Relaxed structures from a DFT study of the reaction As (adatom) + Si (top layer) → As (top layer) + Si (adatom) (an adatom's exchange into the top layer) on clean Si0.5Ge0.5(001)-2×1, strained to the lattice of Si (−2.0%)

They can include metastable forms and reference structures, such as a clean host or a free molecule. Learned potentials proposed many of the starting structures, and made any amorphous part.

A slab (AsGe55H32Si57, net moment 1 μB), relaxed in r2SCAN+rVV10 with the first 64 atoms held:
145
Lattice="15.3748 0 0 0 15.3748 0 0 0 25" pbc="T T F"
H 1.922 0.803 6.033
H 5.766 0.766 6
H 9.609 0.803 6.033
H 13.453 0.766 6
H 1.922 3.04 6.033
H 9.609 3.04 6.033
H 5.766 3.078 6
H 13.453 3.078 6
H 1.922 4.647 6.033
H 5.766 4.647 6.033
H 9.609 4.61 6
H 13.453 4.61 6
H 1.922 6.884 6.033
H 5.766 6.884 6.033
H 9.609 6.921 6
H 13.453 6.921 6
H 1.922 8.453 6
H 5.766 8.453 6
H 9.609 8.453 6
H 13.453 8.491 6.033
H 13.453 10.728 6.033
H 1.922 10.765 6
H 5.766 10.765 6
H 9.609 10.765 6
H 1.922 12.335 6.033
H 5.766 12.335 6.033
H 9.609 12.297 6
H 13.453 12.335 6.033
H 1.922 14.571 6.033
H 5.766 14.571 6.033
H 9.609 14.609 6
H 13.453 14.571 6.033
Si 1.922 1.922 7.018
Ge 5.766 1.922 7.018
Si 9.609 1.922 7.018
Ge 13.453 1.922 7.018
Si 1.922 5.766 7.018
Si 5.766 5.766 7.018
Ge 9.609 5.766 7.018
Ge 13.453 5.766 7.018
Ge 1.922 9.609 7.018
Ge 5.766 9.609 7.018
Ge 9.609 9.609 7.018
Si 13.453 9.609 7.018
Si 1.922 13.453 7.018
Si 5.766 13.453 7.018
Ge 9.609 13.453 7.018
Si 13.453 13.453 7.018
Si 0 1.922 8.424
Ge 3.844 1.922 8.424
Si 7.687 1.922 8.424
Ge 11.531 1.922 8.424
Ge 0 5.766 8.424
Si 3.844 5.766 8.424
Ge 7.687 5.766 8.424
Ge 11.531 5.766 8.424
Ge 0 9.609 8.424
Si 3.844 9.609 8.424
Si 7.687 9.609 8.424
Si 11.531 9.609 8.424
Ge 0 13.453 8.424
Ge 3.844 13.453 8.424
Si 7.687 13.453 8.424
Si 11.531 13.453 8.424
Si 7.669 0 9.791
Si 15.321 0.029 9.813
Ge 7.675 3.816 9.833
Si 11.605 3.846 9.83
Ge 15.335 3.813 9.84
Si 3.891 3.866 9.784
Ge 3.827 7.689 9.819
Si 15.341 7.687 9.826
Ge 3.878 11.503 9.834
Si 7.696 11.53 9.764
Si 11.563 11.533 9.774
Si 15.367 11.532 9.815
Ge 3.835 -0.001 9.873
Ge 7.669 7.715 9.853
Ge 11.531 7.718 9.852
Ge 11.548 15.343 9.861
Si 1.851 0.029 11.147
Ge 1.98 3.813 11.144
Si 1.867 7.718 11.142
Si 1.907 11.511 11.119
Si 9.621 11.533 11.066
Ge 9.666 3.806 11.166
Si 9.595 7.726 11.206
Si 9.56 15.35 11.155
Si 13.469 0.002 11.299
Ge 5.746 3.832 11.305
Si 13.45 3.822 11.303
Ge 5.735 7.701 11.339
Ge 13.47 7.709 11.326
Ge 5.839 11.528 11.289
Ge 13.469 11.541 11.273
Ge 5.791 15.366 11.319
Si 1.927 1.895 12.526
Si 9.605 1.868 12.518
Ge 1.918 5.788 12.532
Si 1.903 9.629 12.471
Si 9.636 9.673 12.47
Ge 1.909 13.448 12.492
Si 9.598 13.41 12.45
Ge 9.658 5.783 12.566
Si 13.445 1.916 12.683
Si 13.481 9.639 12.749
Si 13.498 13.477 12.705
Ge 5.725 1.918 12.816
Ge 13.494 5.729 12.778
Ge 5.737 5.755 12.796
Ge 5.748 9.629 12.818
Ge 5.796 13.433 12.814
Ge 0.043 1.859 14.042
Si 0.097 9.538 14.006
Si 3.671 9.709 14.04
Si 7.834 9.66 14.024
Ge 11.452 9.734 14.03
Ge 11.472 13.313 13.984
Ge 7.799 1.78 14.116
Si 3.692 1.999 14.084
Ge 11.479 2.061 14.056
Si 0.098 5.904 14.116
Si 3.745 13.277 14.078
Si 7.851 13.548 14.063
Si 0.05 13.563 14.067
Ge 3.755 5.637 14.216
Ge 11.493 5.661 14.169
Ge 7.754 5.815 14.155
Si 0.957 3.884 14.847
Si 2.796 7.699 14.816
Si 0.947 11.556 14.781
Si 8.791 11.593 14.852
Ge 2.858 15.312 14.884
Ge 10.555 15.36 14.857
Ge 8.788 3.808 15.013
Si 10.889 7.725 15.19
Si 8.526 7.784 15.215
Si 0.57 7.757 15.522
Si 8.272 15.301 15.608
Si 11.095 3.818 15.686
Ge 3.219 11.492 15.666
Ge 11.067 11.54 15.723
Ge 0.476 15.364 15.69
Ge 3.215 3.744 15.753
As 9.716 7.585 17.212

A slab (AsGe55H32Si57, net moment 1 μB), relaxed in r2SCAN+rVV10 with the first 64 atoms held:
145
Lattice="15.3748 0 0 0 15.3748 0 0 0 25" pbc="T T F"
H 1.922 0.803 6.033
H 5.766 0.766 6
H 9.609 0.803 6.033
H 13.453 0.766 6
H 1.922 3.04 6.033
H 9.609 3.04 6.033
H 5.766 3.078 6
H 13.453 3.078 6
H 1.922 4.647 6.033
H 5.766 4.647 6.033
H 9.609 4.61 6
H 13.453 4.61 6
H 1.922 6.884 6.033
H 5.766 6.884 6.033
H 9.609 6.921 6
H 13.453 6.921 6
H 1.922 8.453 6
H 5.766 8.453 6
H 9.609 8.453 6
H 13.453 8.491 6.033
H 13.453 10.728 6.033
H 1.922 10.765 6
H 5.766 10.765 6
H 9.609 10.765 6
H 1.922 12.335 6.033
H 5.766 12.335 6.033
H 9.609 12.297 6
H 13.453 12.335 6.033
H 1.922 14.571 6.033
H 5.766 14.571 6.033
H 9.609 14.609 6
H 13.453 14.571 6.033
Si 1.922 1.922 7.018
Ge 5.766 1.922 7.018
Si 9.609 1.922 7.018
Ge 13.453 1.922 7.018
Si 1.922 5.766 7.018
Si 5.766 5.766 7.018
Ge 9.609 5.766 7.018
Ge 13.453 5.766 7.018
Ge 1.922 9.609 7.018
Ge 5.766 9.609 7.018
Ge 9.609 9.609 7.018
Si 13.453 9.609 7.018
Si 1.922 13.453 7.018
Si 5.766 13.453 7.018
Ge 9.609 13.453 7.018
Si 13.453 13.453 7.018
Si 0 1.922 8.424
Ge 3.844 1.922 8.424
Si 7.687 1.922 8.424
Ge 11.531 1.922 8.424
Ge 0 5.766 8.424
Si 3.844 5.766 8.424
Ge 7.687 5.766 8.424
Ge 11.531 5.766 8.424
Ge 0 9.609 8.424
Si 3.844 9.609 8.424
Si 7.687 9.609 8.424
Si 11.531 9.609 8.424
Ge 0 13.453 8.424
Ge 3.844 13.453 8.424
Si 7.687 13.453 8.424
Si 11.531 13.453 8.424
Si 7.668 0.001 9.788
Si 15.321 0.029 9.817
Ge 7.676 3.818 9.834
Si 11.605 3.842 9.821
Ge 15.329 3.811 9.836
Si 3.892 3.868 9.792
Ge 3.829 7.689 9.822
Si 15.358 7.687 9.828
Ge 3.884 11.501 9.837
Si 7.696 11.529 9.768
Si 11.559 11.534 9.772
Si 15.371 11.532 9.811
Ge 3.831 -0.001 9.872
Ge 7.649 7.715 9.852
Ge 11.531 7.719 9.85
Ge 11.552 15.343 9.862
Ge 1.967 3.805 11.139
Si 1.908 11.501 11.117
Si 9.623 11.539 11.072
Si 9.561 15.356 11.149
Si 1.85 0.025 11.154
Ge 9.675 3.809 11.159
Si 1.876 7.709 11.159
Si 9.585 7.736 11.187
Si 13.471 0.001 11.306
Si 13.442 3.81 11.296
Ge 5.752 3.85 11.318
Ge 13.479 7.709 11.314
Ge 5.843 11.52 11.3
Ge 13.468 11.551 11.26
Ge 5.788 15.37 11.312
Ge 5.726 7.704 11.358
Si 9.594 13.42 12.45
Si 1.928 1.893 12.532
Si 9.603 1.873 12.512
Ge 1.947 5.769 12.53
Ge 9.628 5.791 12.547
Si 1.941 9.627 12.482
Si 9.605 9.672 12.47
Ge 1.916 13.437 12.488
Si 13.445 1.915 12.695
Si 13.472 9.643 12.722
Si 13.502 13.473 12.712
Ge 5.722 1.922 12.807
Ge 13.466 5.727 12.758
Ge 5.754 5.764 12.832
Ge 5.761 9.634 12.848
Ge 5.795 13.441 12.805
Si 0.091 9.644 13.97
Ge 11.462 9.713 14.022
Ge 11.471 13.299 13.982
Ge 0.045 1.839 14.055
Ge 7.794 1.788 14.103
Si 3.698 2.025 14.089
Ge 11.468 2.048 14.055
Si 0.085 5.781 14.075
Si 7.841 9.549 14.064
Si 3.676 9.733 14.06
Si 3.75 13.304 14.075
Si 7.844 13.542 14.057
Si 0.061 13.563 14.069
Ge 11.489 5.638 14.198
Ge 3.731 5.659 14.185
Ge 7.781 5.933 14.185
Si 10.55 7.695 14.826
Si 8.731 11.546 14.818
Si 1.012 11.598 14.813
Si 1.016 3.824 14.878
Ge 2.861 15.338 14.878
Ge 10.551 15.345 14.86
Ge 8.725 3.852 14.987
Si 0.757 7.739 15.144
Si 3.112 7.747 15.17
Si 8.35 7.808 15.603
Si 8.269 15.303 15.601
Si 11.032 3.792 15.686
Ge 3.28 11.52 15.682
Ge 11.013 11.528 15.701
Ge 0.483 15.353 15.693
Ge 3.274 3.772 15.766
As 1.905 7.736 17.199

A slab (AsGe55H32Si57, net moment 1 μB), relaxed in r2SCAN+rVV10 with the first 64 atoms held:
145
Lattice="15.3748 0 0 0 15.3748 0 0 0 25" pbc="T T F"
H 1.922 0.803 6.033
H 5.766 0.766 6
H 9.609 0.803 6.033
H 13.453 0.766 6
H 1.922 3.04 6.033
H 9.609 3.04 6.033
H 5.766 3.078 6
H 13.453 3.078 6
H 1.922 4.647 6.033
H 5.766 4.647 6.033
H 9.609 4.61 6
H 13.453 4.61 6
H 1.922 6.884 6.033
H 5.766 6.884 6.033
H 9.609 6.921 6
H 13.453 6.921 6
H 1.922 8.453 6
H 5.766 8.453 6
H 9.609 8.453 6
H 13.453 8.491 6.033
H 13.453 10.728 6.033
H 1.922 10.765 6
H 5.766 10.765 6
H 9.609 10.765 6
H 1.922 12.335 6.033
H 5.766 12.335 6.033
H 9.609 12.297 6
H 13.453 12.335 6.033
H 1.922 14.571 6.033
H 5.766 14.571 6.033
H 9.609 14.609 6
H 13.453 14.571 6.033
Si 1.922 1.922 7.018
Ge 5.766 1.922 7.018
Si 9.609 1.922 7.018
Ge 13.453 1.922 7.018
Si 1.922 5.766 7.018
Si 5.766 5.766 7.018
Ge 9.609 5.766 7.018
Ge 13.453 5.766 7.018
Ge 1.922 9.609 7.018
Ge 5.766 9.609 7.018
Ge 9.609 9.609 7.018
Si 13.453 9.609 7.018
Si 1.922 13.453 7.018
Si 5.766 13.453 7.018
Ge 9.609 13.453 7.018
Si 13.453 13.453 7.018
Si 0 1.922 8.424
Ge 3.844 1.922 8.424
Si 7.687 1.922 8.424
Ge 11.531 1.922 8.424
Ge 0 5.766 8.424
Si 3.844 5.766 8.424
Ge 7.687 5.766 8.424
Ge 11.531 5.766 8.424
Ge 0 9.609 8.424
Si 3.844 9.609 8.424
Si 7.687 9.609 8.424
Si 11.531 9.609 8.424
Ge 0 13.453 8.424
Ge 3.844 13.453 8.424
Si 7.687 13.453 8.424
Si 11.531 13.453 8.424
Si 7.68 0.006 9.807
Si 15.31 0.033 9.822
Ge 7.656 3.813 9.835
Si 11.595 3.848 9.818
Ge 15.357 3.803 9.824
Si 3.892 3.866 9.784
Ge 3.831 7.688 9.816
Ge 7.654 7.718 9.848
Ge 11.531 7.717 9.844
Si 15.369 7.699 9.801
Ge 3.875 11.504 9.831
Si 7.709 11.521 9.783
Si 11.557 11.529 9.785
Si 15.356 11.531 9.824
Ge 3.839 -0.001 9.875
Ge 11.539 15.344 9.869
Si 1.849 0.03 11.143
Si 1.873 7.721 11.141
Si 1.904 11.514 11.118
Si 9.636 11.511 11.115
Si 9.57 -0.001 11.195
Ge 1.983 3.814 11.15
Ge 9.66 3.769 11.158
Si 13.462 3.788 11.249
Si 9.59 7.736 11.192
Ge 5.792 0.005 11.325
Si 13.451 0.015 11.316
Ge 5.728 3.826 11.321
Ge 5.727 7.692 11.345
Ge 13.5 7.761 11.265
Ge 5.832 11.532 11.287
Ge 13.454 11.547 11.295
Si 1.923 1.892 12.528
Ge 1.887 5.794 12.535
Ge 9.39 5.763 12.487
Si 1.903 9.632 12.467
Si 9.66 9.629 12.533
Si 9.595 13.413 12.469
Ge 1.903 13.451 12.49
Si 9.582 1.89 12.59
Ge 13.601 5.742 12.601
Si 13.419 1.94 12.709
Si 13.484 13.49 12.724
Ge 5.751 1.913 12.841
Ge 5.714 5.756 12.811
Ge 5.731 9.631 12.805
Si 13.477 9.631 12.77
Ge 5.79 13.437 12.808
Ge 11.501 5.775 13.747
Ge 0.034 1.857 14.034
Si 0.101 9.541 14.002
Si 7.8 9.614 14.023
Si 3.664 9.708 14.042
Ge 11.456 13.348 14.008
Si 3.695 2.003 14.078
Si 0.062 5.906 14.127
Ge 11.484 9.665 14.14
Si 3.741 13.286 14.073
Si 7.839 13.534 14.068
Si 0.047 13.569 14.068
Ge 7.808 1.944 14.173
Ge 11.478 2.097 14.162
Ge 3.724 5.639 14.212
Ge 7.689 5.628 14.227
Si 0.931 3.883 14.843
Si 2.777 7.701 14.817
Si 0.945 11.562 14.779
Si 8.756 11.559 14.847
Ge 10.489 0.01 14.91
Ge 2.857 15.322 14.883
Si 10.499 4.055 15.227
Si 10.728 7.601 15.157
Si 8.384 7.691 15.197
Si 0.544 7.764 15.524
Si 8.209 15.342 15.555
Ge 3.189 3.748 15.748
Ge 3.216 11.498 15.661
Ge 11.026 11.559 15.729
Ge 0.473 15.368 15.69
Ge 8.137 3.784 15.833
As 11.863 5.771 16.206

A slab (AsGe55H32Si57, net moment 1 μB), relaxed in r2SCAN+rVV10 with the first 64 atoms held:
145
Lattice="15.3748 0 0 0 15.3748 0 0 0 25" pbc="T T F"
H 1.922 0.803 6.033
H 5.766 0.766 6
H 9.609 0.803 6.033
H 13.453 0.766 6
H 1.922 3.04 6.033
H 9.609 3.04 6.033
H 5.766 3.078 6
H 13.453 3.078 6
H 1.922 4.647 6.033
H 5.766 4.647 6.033
H 9.609 4.61 6
H 13.453 4.61 6
H 1.922 6.884 6.033
H 5.766 6.884 6.033
H 9.609 6.921 6
H 13.453 6.921 6
H 1.922 8.453 6
H 5.766 8.453 6
H 9.609 8.453 6
H 13.453 8.491 6.033
H 13.453 10.728 6.033
H 1.922 10.765 6
H 5.766 10.765 6
H 9.609 10.765 6
H 1.922 12.335 6.033
H 5.766 12.335 6.033
H 9.609 12.297 6
H 13.453 12.335 6.033
H 1.922 14.571 6.033
H 5.766 14.571 6.033
H 9.609 14.609 6
H 13.453 14.571 6.033
Si 1.922 1.922 7.018
Ge 5.766 1.922 7.018
Si 9.609 1.922 7.018
Ge 13.453 1.922 7.018
Si 1.922 5.766 7.018
Si 5.766 5.766 7.018
Ge 9.609 5.766 7.018
Ge 13.453 5.766 7.018
Ge 1.922 9.609 7.018
Ge 5.766 9.609 7.018
Ge 9.609 9.609 7.018
Si 13.453 9.609 7.018
Si 1.922 13.453 7.018
Si 5.766 13.453 7.018
Ge 9.609 13.453 7.018
Si 13.453 13.453 7.018
Si 0 1.922 8.424
Ge 3.844 1.922 8.424
Si 7.687 1.922 8.424
Ge 11.531 1.922 8.424
Ge 0 5.766 8.424
Si 3.844 5.766 8.424
Ge 7.687 5.766 8.424
Ge 11.531 5.766 8.424
Ge 0 9.609 8.424
Si 3.844 9.609 8.424
Si 7.687 9.609 8.424
Si 11.531 9.609 8.424
Ge 0 13.453 8.424
Ge 3.844 13.453 8.424
Si 7.687 13.453 8.424
Si 11.531 13.453 8.424
Si 7.686 0.002 9.778
Si 15.352 0.028 9.81
Ge 7.63 3.814 9.829
Si 11.575 3.843 9.838
Si 3.843 3.875 9.798
Si 0.024 7.69 9.82
Ge 3.87 7.692 9.825
Ge 7.701 7.711 9.847
Ge 11.557 7.703 9.826
Ge 3.853 11.502 9.841
Si 7.672 11.534 9.776
Si 11.511 11.541 9.756
Si 15.35 11.53 9.817
Ge 15.301 3.818 9.851
Ge 11.588 15.341 9.868
Ge 3.858 15.369 9.882
Si 1.876 11.536 11.143
Si 9.597 11.541 11.089
Si 9.584 15.361 11.13
Si 1.872 0.013 11.159
Ge 1.925 3.84 11.185
Ge 9.615 3.794 11.156
Si 1.921 7.749 11.165
Si 9.645 7.716 11.187
Ge 13.405 11.572 11.219
Ge 5.7 3.832 11.31
Si 13.413 3.816 11.326
Ge 5.789 7.711 11.345
Ge 13.505 7.658 11.265
Ge 5.809 11.539 11.302
Ge 5.831 15.357 11.319
Si 13.526 15.364 11.312
Si 9.583 13.447 12.45
Si 1.93 1.889 12.527
Si 9.594 1.858 12.513
Si 2.051 9.663 12.502
Si 9.621 9.651 12.467
Ge 1.948 13.454 12.532
Ge 1.875 5.838 12.566
Ge 9.635 5.768 12.552
Si 13.4 9.623 12.584
Si 13.45 1.9 12.701
Si 13.502 13.45 12.724
Ge 5.714 1.91 12.807
Ge 13.515 5.736 12.807
Ge 5.819 5.758 12.792
Ge 5.815 9.634 12.827
Ge 5.76 13.446 12.834
Si 0.027 9.561 13.731
Ge 11.459 1.838 14.031
Ge 11.489 9.493 14.022
Ge 11.462 13.627 13.981
Si 3.686 1.753 14.087
Ge 0.061 2.008 14.052
Ge 7.778 1.984 14.124
Ge 3.8 5.831 14.131
Si 7.876 9.735 14.057
Si 3.778 9.778 14.081
Si 0.06 13.259 14.1
Si 7.834 13.299 14.051
Si 3.719 13.444 14.127
Ge 7.797 5.647 14.224
Si 0.114 5.707 14.193
Ge 11.508 5.89 14.183
Si 8.744 7.718 14.836
Ge 10.569 11.563 14.847
Si 8.705 15.308 14.82
Ge 2.791 3.792 14.929
Si 10.574 3.857 14.867
Ge 1.004 15.289 14.942
Si 0.81 7.791 15.118
Si 1.056 11.35 15.132
Si 3.157 7.83 15.204
Si 0.506 3.837 15.614
Si 10.956 7.752 15.615
Si 8.282 11.524 15.58
Ge 10.984 0.01 15.697
Ge 3.419 11.58 15.666
Ge 3.372 15.311 15.686
Ge 8.322 3.776 15.809
As 15.045 9.675 16.1

A slab (AsGe55H32Si57, net moment 1 μB), relaxed in r2SCAN+rVV10 with the first 64 atoms held:
145
Lattice="15.3748 0 0 0 15.3748 0 0 0 25" pbc="T T F"
H 1.922 0.803 6.033
H 5.766 0.766 6
H 9.609 0.803 6.033
H 13.453 0.766 6
H 1.922 3.04 6.033
H 9.609 3.04 6.033
H 5.766 3.078 6
H 13.453 3.078 6
H 1.922 4.647 6.033
H 5.766 4.647 6.033
H 9.609 4.61 6
H 13.453 4.61 6
H 1.922 6.884 6.033
H 5.766 6.884 6.033
H 9.609 6.921 6
H 13.453 6.921 6
H 1.922 8.453 6
H 5.766 8.453 6
H 9.609 8.453 6
H 13.453 8.491 6.033
H 13.453 10.728 6.033
H 1.922 10.765 6
H 5.766 10.765 6
H 9.609 10.765 6
H 1.922 12.335 6.033
H 5.766 12.335 6.033
H 9.609 12.297 6
H 13.453 12.335 6.033
H 1.922 14.571 6.033
H 5.766 14.571 6.033
H 9.609 14.609 6
H 13.453 14.571 6.033
Si 1.922 1.922 7.018
Ge 5.766 1.922 7.018
Si 9.609 1.922 7.018
Ge 13.453 1.922 7.018
Si 1.922 5.766 7.018
Si 5.766 5.766 7.018
Ge 9.609 5.766 7.018
Ge 13.453 5.766 7.018
Ge 1.922 9.609 7.018
Ge 5.766 9.609 7.018
Ge 9.609 9.609 7.018
Si 13.453 9.609 7.018
Si 1.922 13.453 7.018
Si 5.766 13.453 7.018
Ge 9.609 13.453 7.018
Si 13.453 13.453 7.018
Si 0 1.922 8.424
Ge 3.844 1.922 8.424
Si 7.687 1.922 8.424
Ge 11.531 1.922 8.424
Ge 0 5.766 8.424
Si 3.844 5.766 8.424
Ge 7.687 5.766 8.424
Ge 11.531 5.766 8.424
Ge 0 9.609 8.424
Si 3.844 9.609 8.424
Si 7.687 9.609 8.424
Si 11.531 9.609 8.424
Ge 0 13.453 8.424
Ge 3.844 13.453 8.424
Si 7.687 13.453 8.424
Si 11.531 13.453 8.424
Si 7.684 0.001 9.787
Si 15.321 0.026 9.811
Ge 7.684 3.817 9.833
Si 11.61 3.845 9.827
Ge 15.336 3.817 9.837
Si 3.874 3.88 9.767
Ge 3.84 7.684 9.831
Si 15.344 7.686 9.823
Ge 3.886 11.503 9.841
Si 7.699 11.531 9.775
Si 11.549 11.539 9.789
Si 15.366 11.531 9.813
Ge 7.663 7.712 9.859
Ge 11.52 7.716 9.86
Ge 11.559 15.341 9.861
Ge 3.81 15.362 9.852
Ge 1.978 3.812 11.143
Si 1.87 7.711 11.142
Si 1.908 11.504 11.115
Si 9.609 11.553 11.108
Si 1.847 0.022 11.151
Ge 9.678 3.82 11.172
Si 9.581 7.717 11.225
Si 9.574 15.355 11.166
Si 13.479 -0.001 11.301
Si 13.457 3.835 11.299
Ge 5.725 3.892 11.264
Ge 13.471 7.711 11.316
Ge 5.848 11.509 11.309
Ge 13.47 11.543 11.271
Ge 5.774 15.327 11.256
Ge 5.746 7.683 11.373
Si 1.947 1.893 12.521
Si 9.765 1.873 12.511
Ge 1.913 5.783 12.538
Si 1.908 9.623 12.467
Si 9.61 9.669 12.489
Ge 1.904 13.437 12.493
Si 9.596 13.446 12.501
Ge 5.612 1.918 12.639
Ge 9.594 5.77 12.6
Si 13.485 1.927 12.662
Si 13.487 9.635 12.738
Si 13.495 13.47 12.709
Ge 13.479 5.747 12.779
Ge 5.778 13.441 12.81
Ge 5.782 5.743 12.868
Ge 5.776 9.615 12.854
Ge 7.73 1.964 13.765
Ge 0.069 1.88 14.025
Si 0.101 9.553 13.997
Si 3.676 9.697 14.037
Ge 11.469 9.708 14.035
Ge 11.47 13.347 13.988
Si 3.71 1.998 14.085
Ge 11.563 2.06 14.062
Si 0.085 5.918 14.122
Si 7.852 9.536 14.089
Si 3.738 13.269 14.077
Si 7.807 13.516 14.113
Si 0.047 13.578 14.071
Ge 3.754 5.632 14.22
Ge 11.491 5.625 14.191
Ge 7.804 5.796 14.276
Si 0.966 3.906 14.846
Si 2.792 7.693 14.821
Si 10.567 7.683 14.837
Si 0.947 11.572 14.779
Si 8.775 11.531 14.868
Ge 2.871 15.311 14.878
Ge 11.018 0.001 15.234
Si 8.621 0.103 15.171
Ge 8.758 3.719 15.315
Si 0.566 7.773 15.517
Si 8.37 7.767 15.595
Ge 0.488 0.014 15.683
Si 11.175 3.777 15.711
Ge 3.219 11.481 15.664
Ge 11.06 11.545 15.69
Ge 3.228 3.743 15.758
As 7.392 1.829 16.219

A slab (AsGe55H32Si57, net moment 1 μB), relaxed in r2SCAN+rVV10 with the first 64 atoms held:
145
Lattice="15.3748 0 0 0 15.3748 0 0 0 25" pbc="T T F"
H 1.922 0.803 6.033
H 5.766 0.766 6
H 9.609 0.803 6.033
H 13.453 0.766 6
H 1.922 3.04 6.033
H 9.609 3.04 6.033
H 5.766 3.078 6
H 13.453 3.078 6
H 1.922 4.647 6.033
H 5.766 4.647 6.033
H 9.609 4.61 6
H 13.453 4.61 6
H 1.922 6.884 6.033
H 5.766 6.884 6.033
H 9.609 6.921 6
H 13.453 6.921 6
H 1.922 8.453 6
H 5.766 8.453 6
H 9.609 8.453 6
H 13.453 8.491 6.033
H 13.453 10.728 6.033
H 1.922 10.765 6
H 5.766 10.765 6
H 9.609 10.765 6
H 1.922 12.335 6.033
H 5.766 12.335 6.033
H 9.609 12.297 6
H 13.453 12.335 6.033
H 1.922 14.571 6.033
H 5.766 14.571 6.033
H 9.609 14.609 6
H 13.453 14.571 6.033
Si 1.922 1.922 7.018
Ge 5.766 1.922 7.018
Si 9.609 1.922 7.018
Ge 13.453 1.922 7.018
Si 1.922 5.766 7.018
Si 5.766 5.766 7.018
Ge 9.609 5.766 7.018
Ge 13.453 5.766 7.018
Ge 1.922 9.609 7.018
Ge 5.766 9.609 7.018
Ge 9.609 9.609 7.018
Si 13.453 9.609 7.018
Si 1.922 13.453 7.018
Si 5.766 13.453 7.018
Ge 9.609 13.453 7.018
Si 13.453 13.453 7.018
Si 0 1.922 8.424
Ge 3.844 1.922 8.424
Si 7.687 1.922 8.424
Ge 11.531 1.922 8.424
Ge 0 5.766 8.424
Si 3.844 5.766 8.424
Ge 7.687 5.766 8.424
Ge 11.531 5.766 8.424
Ge 0 9.609 8.424
Si 3.844 9.609 8.424
Si 7.687 9.609 8.424
Si 11.531 9.609 8.424
Ge 0 13.453 8.424
Ge 3.844 13.453 8.424
Si 7.687 13.453 8.424
Si 11.531 13.453 8.424
Si 7.679 0 9.793
Si 15.317 0.028 9.817
Ge 7.679 3.82 9.834
Si 11.609 3.845 9.827
Ge 15.337 3.816 9.841
Si 3.894 3.871 9.785
Ge 3.83 7.688 9.821
Ge 11.528 7.719 9.85
Si 15.344 7.685 9.823
Ge 3.876 11.5 9.835
Si 7.692 11.526 9.762
Si 11.562 11.531 9.773
Si 15.365 11.533 9.815
Ge 7.655 7.714 9.852
Ge 11.55 15.343 9.863
Ge 3.832 15.373 9.872
Si 1.848 0.028 11.149
Ge 1.982 3.812 11.145
Si 1.868 7.716 11.141
Si 1.905 11.51 11.119
Si 9.618 11.535 11.059
Ge 9.673 3.808 11.163
Si 9.586 7.738 11.193
Si 9.568 15.359 11.166
Si 13.467 0.002 11.309
Si 13.451 3.827 11.304
Ge 5.749 3.855 11.309
Ge 13.471 7.709 11.316
Ge 5.838 11.508 11.291
Ge 13.467 11.545 11.273
Ge 5.795 15.365 11.308
Ge 5.731 7.698 11.354
Si 9.614 13.408 12.442
Si 1.926 1.895 12.527
Si 9.63 1.876 12.529
Ge 1.92 5.788 12.533
Si 1.905 9.627 12.468
Si 9.61 9.677 12.47
Ge 1.901 13.445 12.494
Ge 9.637 5.791 12.551
Si 13.445 1.927 12.686
Si 13.491 9.633 12.735
Si 13.482 13.472 12.719
Ge 5.7 1.926 12.785
Ge 13.492 5.741 12.778
Ge 5.762 5.764 12.835
Ge 5.77 9.621 12.843
Ge 5.77 13.426 12.793
Ge 0.042 1.863 14.04
Ge 11.471 2.046 14.039
Si 0.099 9.541 14.003
Si 3.674 9.704 14.037
Ge 11.469 9.707 14.022
Ge 11.439 13.289 13.982
Si 7.836 13.421 14.017
Ge 7.773 1.899 14.071
Si 3.689 2 14.085
Si 0.099 5.908 14.12
Si 7.85 9.533 14.07
Si 3.736 13.274 14.081
Si 0.041 13.567 14.071
Ge 3.755 5.639 14.222
Ge 11.505 5.638 14.202
Ge 7.792 5.93 14.194
Si 0.956 3.886 14.848
Si 2.791 7.7 14.82
Si 10.552 7.69 14.825
Si 0.944 11.562 14.781
Si 8.788 11.492 14.852
Ge 2.857 15.312 14.886
Ge 8.789 3.886 15.022
Si 8.518 15.314 15.174
Ge 10.967 15.34 15.205
Si 0.565 7.762 15.525
Si 8.352 7.801 15.61
Si 11.098 3.783 15.696
Ge 3.215 11.484 15.665
Ge 11.066 11.522 15.722
Ge 0.474 15.369 15.692
Ge 3.213 3.745 15.755
As 9.624 0.141 17.213
